Relaxed point defects in Mo2Si (I4/mcm)

Each is one defect in a periodic cell, named by the atoms that it adds and removes. Nearby atoms may have rearranged, and its site needn't be the most stable one. Unless it was free, the lattice is the bulk crystal's, which may come from another functional.

One interstitial H atom (HMo24Si12), relaxed in r2SCAN with the lattice free:
37
Lattice="-5.9437 -5.9437 0 11.8851 0.0023 0 -8.9156 -8.9156 7.3879" pbc="T T T"
H -2.983 -5.958 1.22
Si -0.004 -5.956 1.217
Si 5.923 -5.957 1.217
Si 2.959 -2.993 1.217
Si 8.904 -2.977 1.217
Mo -0.925 -8.016 2.447
Mo 2.02 -6.896 2.44
Mo 3.899 -5.017 2.44
Mo 6.844 -3.897 2.447
Mo -6.888 -7.996 2.458
Mo -3.972 -6.946 2.475
Mo -1.995 -4.969 2.475
Mo 0.922 -3.919 2.458
Si -2.974 -8.938 3.683
Si 2.95 -8.919 3.683
Si -0.003 -5.966 3.683
Si 5.922 -5.947 3.683
Mo -9.859 -10.969 4.898
Mo -3.923 -10.962 4.908
Mo -6.887 -9.862 4.916
Mo -0.951 -9.867 4.923
Mo -5.023 -7.997 4.916
Mo 0.926 -7.99 4.923
Mo -2.05 -6.89 4.898
Mo 3.898 -6.895 4.908
Si -11.887 -11.897 6.139
Si -5.966 -11.906 6.139
Si -8.932 -8.941 6.139
Si -2.978 -8.918 6.139
Mo -12.888 -13.884 7.353
Mo -6.896 -13.932 7.377
Mo -9.836 -12.81 7.372
Mo -3.92 -12.836 7.367
Mo -8.018 -10.992 7.372
Mo -2.048 -10.964 7.367
Mo -4.965 -9.919 7.353
Mo 0.927 -9.868 7.377

One interstitial N atom (Mo64NSi32), relaxed in r2SCAN with the lattice free:
97
Lattice="-11.8993 0 0.0001 5.9496 5.9496 -9.8464 23.7985 0 -19.6929" pbc="T T T"
Si 17.774 5.943 -28.319
N 20.821 5.944 -28.319
Si 23.868 5.943 -28.319
Mo 19.756 4.878 -27.098
Mo 25.846 4.992 -27.08
Si 23.813 5.921 -25.851
Mo 18.784 3.907 -24.605
Mo 24.74 3.89 -24.617
Mo 15.81 5.006 -24.628
Mo 21.75 5.014 -24.623
Si 14.879 2.971 -23.393
Si 20.828 2.966 -23.399
Si 11.899 5.935 -23.399
Mo 18.791 2.047 -22.174
Mo 24.734 2.03 -22.187
Mo 16.924 3.913 -22.174
Mo 22.866 3.897 -22.176
Mo 13.934 5.004 -22.163
Mo 19.889 5.012 -22.16
Si 14.893 2.986 -20.941
Si 20.826 2.976 -20.942
Si 11.889 5.938 -20.942
Si 17.853 5.949 -20.942
Mo 19.897 0.945 -19.711
Mo 13.805 1.059 -19.694
Mo 10.963 2.041 -19.712
Mo 16.977 2.1 -19.725
Mo 12.823 3.902 -19.712
Mo 18.778 3.9 -19.709
Mo 9.869 4.995 -19.698
Mo 15.822 5.019 -19.711
Si 8.921 2.968 -18.473
Si 14.871 3.041 -18.473
Si 5.946 5.943 -18.473
Si 11.896 5.943 -18.473
Mo 15.937 1.06 -17.251
Mo 9.845 0.945 -17.234
Mo 18.779 2.041 -17.233
Mo 12.765 2.099 -17.22
Mo 10.964 3.9 -17.237
Mo 16.919 3.902 -17.233
Mo 7.973 4.995 -17.248
Mo 13.92 5.019 -17.234
Si 11.878 0.016 -16.005
Si 8.916 2.976 -16.003
Si 14.849 2.986 -16.005
Si 5.954 5.938 -16.003
Si 11.889 5.949 -16.003
Mo 7.982 0.93 -14.782
Mo 13.942 0.923 -14.777
Mo 5.008 2.03 -14.758
Mo 10.951 2.047 -14.771
Mo 6.876 3.898 -14.769
Mo 12.818 3.913 -14.771
Mo 3.908 5.004 -14.782
Mo 9.852 5.012 -14.786
Si 11.894 0.001 -13.552
Si 2.964 2.971 -13.552
Si 8.913 2.966 -13.547
Si 5.944 5.935 -13.547
Mo 3.903 0.925 -12.313
Mo 9.858 0.933 -12.317
Mo 6.868 2.023 -12.328
Mo 12.825 2.039 -12.33
Mo 5.002 3.89 -12.328
Mo 10.958 3.907 -12.34
Mo 2.032 5.006 -12.317
Mo 7.992 5.014 -12.322
Si 2.966 2.961 -11.095
Si 8.899 2.95 -11.094
Si 5.929 5.921 -11.094
Mo 2.024 0.942 -9.851
Mo 7.97 0.918 -9.865
Mo -0.93 2.035 -9.866
Mo 5.015 2.036 -9.862
Mo 6.816 3.837 -9.879
Mo 0.93 3.895 -9.866
Mo 3.896 4.992 -9.865
Mo -1.913 4.877 -9.848
Si -2.978 2.896 -8.626
Si 2.972 2.968 -8.626
Mo -2.027 0.918 -7.387
Mo 3.92 0.942 -7.401
Mo 0.929 2.036 -7.39
Mo 6.873 2.035 -7.387
Mo -0.872 3.837 -7.374
Mo 5.013 3.895 -7.387
Si -2.956 2.951 -6.158
Si 2.977 2.961 -6.157
Mo -3.915 0.933 -4.935
Mo 2.041 0.925 -4.939
Mo -6.882 2.039 -4.923
Mo -0.925 2.023 -4.924
Si -5.95 0.002 -3.7
Mo -7.998 0.923 -2.476
Mo -2.039 0.93 -2.47
Si -5.935 0.016 -1.248

One interstitial S atom (Mo64SSi32), relaxed in r2SCAN with the lattice free:
97
Lattice="-11.9008 0.0114 0.0411 -5.911 -5.911 -9.8628 0.0902 -23.7343 -19.7257" pbc="T T T"
Mo -16.788 -27.599 -27.1
Mo -10.841 -27.615 -27.115
Si -14.756 -26.692 -25.864
Si -8.81 -26.673 -25.89
Mo -10.863 -25.745 -24.675
Mo -7.887 -24.642 -24.656
Mo -4.888 -25.765 -24.649
Mo -13.824 -24.645 -24.639
Si -11.805 -23.681 -23.433
Si -5.828 -23.71 -23.415
Mo -9.666 -24.549 -22.371
Mo -3.804 -24.657 -22.178
Mo -13.866 -22.743 -22.187
Mo -7.845 -22.728 -22.198
Mo -10.863 -21.62 -22.202
Mo -16.811 -21.65 -22.136
Si -11.851 -23.587 -20.989
Si -5.843 -23.71 -20.948
Si -14.78 -20.722 -20.924
Si -8.827 -20.726 -20.948
Mo -9.77 -22.772 -19.734
Mo -3.806 -22.797 -19.716
Mo -6.804 -21.687 -19.7
Mo -12.764 -21.629 -19.681
Mo -10.861 -19.787 -19.706
Mo -4.916 -19.799 -19.729
Mo -13.854 -18.681 -19.699
Mo -7.915 -18.689 -19.716
Si -8.84 -20.749 -18.477
Si -2.903 -20.744 -18.495
Si -11.82 -17.798 -18.458
Si -5.861 -17.786 -18.495
Mo -6.821 -19.813 -17.252
Mo -0.862 -19.848 -17.279
Mo -3.82 -18.703 -17.256
Mo -4.966 -15.745 -17.279
Mo -9.782 -18.738 -17.217
Mo -13.901 -16.872 -17.207
Mo -7.909 -16.852 -17.242
Mo -10.73 -16.004 -17.044
Si -11.865 -17.86 -15.956
Si -5.879 -17.781 -16.027
Si -14.89 -14.836 -15.956
Si -8.813 -14.791 -15.989
Mo -3.848 -16.858 -14.794
Mo -6.819 -15.748 -14.775
Mo -4.972 -13.859 -14.787
Mo -7.922 -12.755 -14.78
Mo -9.751 -16.865 -14.692
Mo -12.768 -15.739 -14.739
Mo -10.903 -13.874 -14.735
Mo -13.895 -12.721 -14.692
Si -2.916 -14.8 -13.552
Si -5.886 -11.826 -13.558
Si -8.857 -14.783 -13.526
Si -11.813 -11.827 -13.526
Mo -12.768 -13.871 -12.273
Mo -6.834 -13.843 -12.3
Mo -9.784 -12.755 -12.288
Mo -3.863 -12.776 -12.316
Mo -13.862 -10.926 -12.324
Mo -7.911 -10.882 -12.316
Mo -16.837 -9.764 -12.327
Mo -10.872 -9.804 -12.3
Si -11.841 -11.84 -11.061
Si -5.877 -11.817 -11.074
Si -14.706 -8.91 -11.126
Si -8.847 -8.847 -11.074
Mo -4.723 -7.694 -10.338
Mo -3.813 -10.933 -9.86
Mo -13.89 -6.83 -9.871
Mo -7.963 -6.784 -9.86
Mo -9.799 -10.913 -9.837
Mo -12.747 -9.823 -9.818
Mo -6.851 -9.822 -9.82
Mo -10.905 -7.921 -9.843
Si -2.883 -8.916 -8.669
Si -5.945 -5.854 -8.669
Si -8.917 -8.88 -8.595
Si -11.868 -5.9 -8.615
S -5.497 -8.467 -8.471
Mo -12.807 -7.937 -7.374
Mo -3.914 -6.885 -7.427
Mo -9.857 -6.841 -7.354
Mo -13.952 -5.01 -7.402
Mo -7.971 -4.969 -7.379
Mo -7.122 -7.79 -7.181
Si -11.9 -5.905 -6.138
Si -5.909 -5.873 -6.126
Mo -9.852 -4.973 -4.913
Mo -3.873 -4.982 -4.917
Mo -12.823 -3.881 -4.918
Mo -6.866 -3.878 -4.912
Si -8.889 -2.953 -3.707
Si -2.944 -2.945 -3.695
Mo -12.795 -1.984 -2.464
Mo -6.828 -2.012 -2.476

One interstitial B atom (BMo64Si32), relaxed in r2SCAN with the lattice free:
97
Lattice="-11.8442 0 0 5.9221 5.8991 -9.8652 23.6884 -0.0935 -19.788" pbc="T T T"
Mo 25.716 4.896 -27.186
Mo 19.726 4.811 -27.145
Mo 24.625 3.804 -24.728
Mo 15.74 4.932 -24.703
Mo 21.644 4.915 -24.693
Mo 18.811 4.047 -24.373
Si 14.832 2.881 -23.502
Si 20.784 2.873 -23.446
Mo 24.637 1.939 -22.282
Mo 13.874 4.901 -22.276
Mo 18.699 1.968 -22.233
Mo 10.933 3.824 -22.237
Mo 16.851 3.848 -22.227
Mo 19.85 4.969 -22.124
Si 14.814 2.881 -21.024
Si 20.731 2.87 -20.993
Mo 13.876 0.847 -19.802
Mo 19.798 0.846 -19.773
Mo 10.911 1.933 -19.783
Mo 16.832 1.948 -19.771
Mo 12.777 3.783 -19.811
Mo 9.786 4.919 -19.795
Mo 15.755 4.906 -19.771
Mo 18.689 3.826 -19.745
Si 11.851 -0.086 -18.552
Si 11.795 5.743 -18.599
Si 17.753 -0.075 -18.545
Si 8.883 2.893 -18.534
Si 14.804 2.877 -18.547
Mo 15.699 0.837 -17.299
Mo 9.813 0.863 -17.307
Mo 12.781 1.95 -17.308
Mo 18.689 1.964 -17.311
Mo 4.978 3.847 -17.294
Mo 10.906 3.8 -17.29
Mo 13.862 4.922 -17.329
Mo 7.954 4.955 -17.295
Si 17.759 -0.06 -16.083
Si 8.862 2.916 -16.071
Si 14.801 2.916 -16.071
Si 11.835 5.868 -16.095
Si 11.835 -0.036 -16.047
Mo 10.906 2.031 -14.852
Mo 7.954 0.877 -14.847
Mo 13.862 0.91 -14.813
Mo 4.978 1.985 -14.848
Mo 6.845 3.867 -14.831
Mo 12.781 3.881 -14.834
Mo 3.855 4.995 -14.843
Mo 9.813 4.969 -14.835
Si 5.921 -0.048 -13.622
Si 8.883 2.939 -13.607
Si 2.96 2.955 -13.595
Si 11.795 0.089 -13.543
Mo 3.911 0.926 -12.371
Mo 6.845 2.006 -12.397
Mo -0.933 3.898 -12.359
Mo 4.988 3.884 -12.371
Mo 7.954 4.986 -12.369
Mo 9.786 0.912 -12.347
Mo 0.933 2.048 -12.331
Mo 2.031 4.985 -12.34
Si 5.928 -0.048 -11.167
Si 11.85 -0.019 -11.11
Si 2.97 2.95 -11.117
Si 8.887 2.962 -11.149
Mo 8.006 0.863 -10.018
Mo 2.03 0.931 -9.866
Mo -0.911 2.008 -9.905
Mo 5.007 1.984 -9.915
Mo 0.949 3.893 -9.86
Mo 6.855 3.863 -9.909
Mo -2.023 4.988 -9.883
Mo 3.905 4.97 -9.869
Si -0.001 -0.02 -8.655
Si -2.904 2.959 -8.696
Si 2.988 2.95 -8.639
Mo 6.967 1.785 -7.769
Mo -2.044 0.916 -7.449
Mo 3.896 0.9 -7.439
Mo 0.937 2.028 -7.414
Mo -6.819 3.879 -7.393
Mo -0.934 3.895 -7.39
Si -0.008 -0.008 -6.193
B -5.101 2.963 -6.177
Si -2.971 2.963 -6.177
Si 2.982 2.963 -6.177
Mo 2.028 0.936 -4.956
Mo -3.962 1.02 -4.997
Mo -6.819 2.046 -4.961
Mo -0.934 2.03 -4.963
Si -5.915 0.018 -3.724
Si -0.013 0.008 -3.731
Mo -2.023 0.937 -2.471
Mo -7.939 0.956 -2.485
Si 0.008 0.009 -1.25
Si -5.914 0.017 -1.238

One interstitial Cl atom (ClMo64Si32), relaxed in r2SCAN with the lattice free:
97
Lattice="-11.9293 0.0002 0 5.9646 5.9646 -9.8911 23.8586 -0.0003 -19.7822" pbc="T T T"
Mo 25.892 5.007 -27.219
Mo 19.591 4.705 -27.045
Si 23.89 5.922 -25.937
Mo 24.786 3.908 -24.718
Mo 15.826 5.022 -24.73
Mo 21.792 5.032 -24.706
Mo 18.787 3.901 -24.645
Si 14.901 2.994 -23.493
Si 20.865 2.979 -23.487
Si 11.916 5.959 -23.487
Mo 18.821 2.065 -22.261
Mo 24.752 2.072 -22.335
Mo 16.951 3.935 -22.261
Mo 22.89 3.934 -22.257
Mo 13.944 5.033 -22.251
Mo 19.924 5.038 -22.25
Si 14.936 3.039 -21.043
Si 20.842 2.997 -21.023
Si 17.883 5.956 -21.023
Mo 13.627 1.268 -19.935
Mo 19.927 0.966 -19.761
Mo 10.952 2.061 -19.811
Mo 17.005 2.119 -19.806
Mo 12.834 3.943 -19.811
Mo 18.795 3.909 -19.775
Mo 9.882 5.012 -19.777
Mo 15.852 5.041 -19.761
Si 11.858 0.004 -18.544
Cl 14.89 0.004 -18.544
Si 17.923 0.004 -18.544
Si 8.926 3.003 -18.545
Si 14.89 3.036 -18.544
Mo 9.854 0.966 -17.328
Mo 6.899 2.061 -17.278
Mo 12.776 2.119 -17.283
Mo 5.017 3.943 -17.278
Mo 10.986 3.909 -17.314
Mo 7.969 5.012 -17.312
Mo 13.929 5.041 -17.328
Mo 16.155 1.268 -17.154
Si 8.939 2.997 -16.066
Si 11.898 5.956 -16.066
Si 11.855 0.051 -16.046
Si 14.844 3.039 -16.046
Mo 13.954 0.941 -14.815
Mo 7.99 0.951 -14.839
Mo 5.029 2.072 -14.754
Mo 10.959 2.066 -14.827
Mo 6.891 3.934 -14.832
Mo 12.829 3.936 -14.827
Mo 3.908 5.034 -14.839
Mo 9.856 5.038 -14.839
Si 11.9 0.014 -13.596
Si 2.951 2.994 -13.596
Si 8.916 2.979 -13.602
Si 5.936 5.959 -13.602
Mo 3.892 0.935 -12.359
Mo 9.872 0.94 -12.359
Mo 6.865 2.038 -12.37
Mo 12.855 2.039 -12.366
Mo 4.995 3.908 -12.37
Mo 10.993 3.901 -12.444
Mo 2.026 5.022 -12.359
Mo 7.989 5.032 -12.383
Si 8.88 2.934 -11.152
Si 5.891 5.923 -11.152
Si 5.933 0.018 -11.132
Si 2.974 2.977 -11.132
Mo -1.74 4.705 -10.044
Mo 7.964 0.932 -9.87
Mo 2.004 0.961 -9.886
Mo -0.947 2.031 -9.92
Mo 5.021 2.065 -9.884
Mo 0.935 3.913 -9.92
Mo 6.811 3.855 -9.915
Mo 3.889 5.008 -9.87
Si -0.005 0.004 -8.653
Si 5.927 0.004 -8.653
Si -3.004 2.937 -8.653
Si 2.961 2.971 -8.653
Mo -2.042 0.932 -7.437
Mo 3.918 0.961 -7.421
Mo 6.869 2.031 -7.387
Mo 0.901 2.065 -7.423
Mo -0.889 3.854 -7.392
Mo 4.988 3.913 -7.387
Si -0.011 0.018 -6.175
Si -2.957 2.934 -6.155
Si 2.948 2.977 -6.175
Mo -3.95 0.94 -4.947
Mo 2.031 0.935 -4.948
Mo -6.933 2.04 -4.941
Mo -0.942 2.038 -4.936
Si -5.978 0.015 -3.71
Mo -8.031 0.941 -2.492
Mo -2.068 0.951 -2.468
Si -5.933 0.051 -1.261
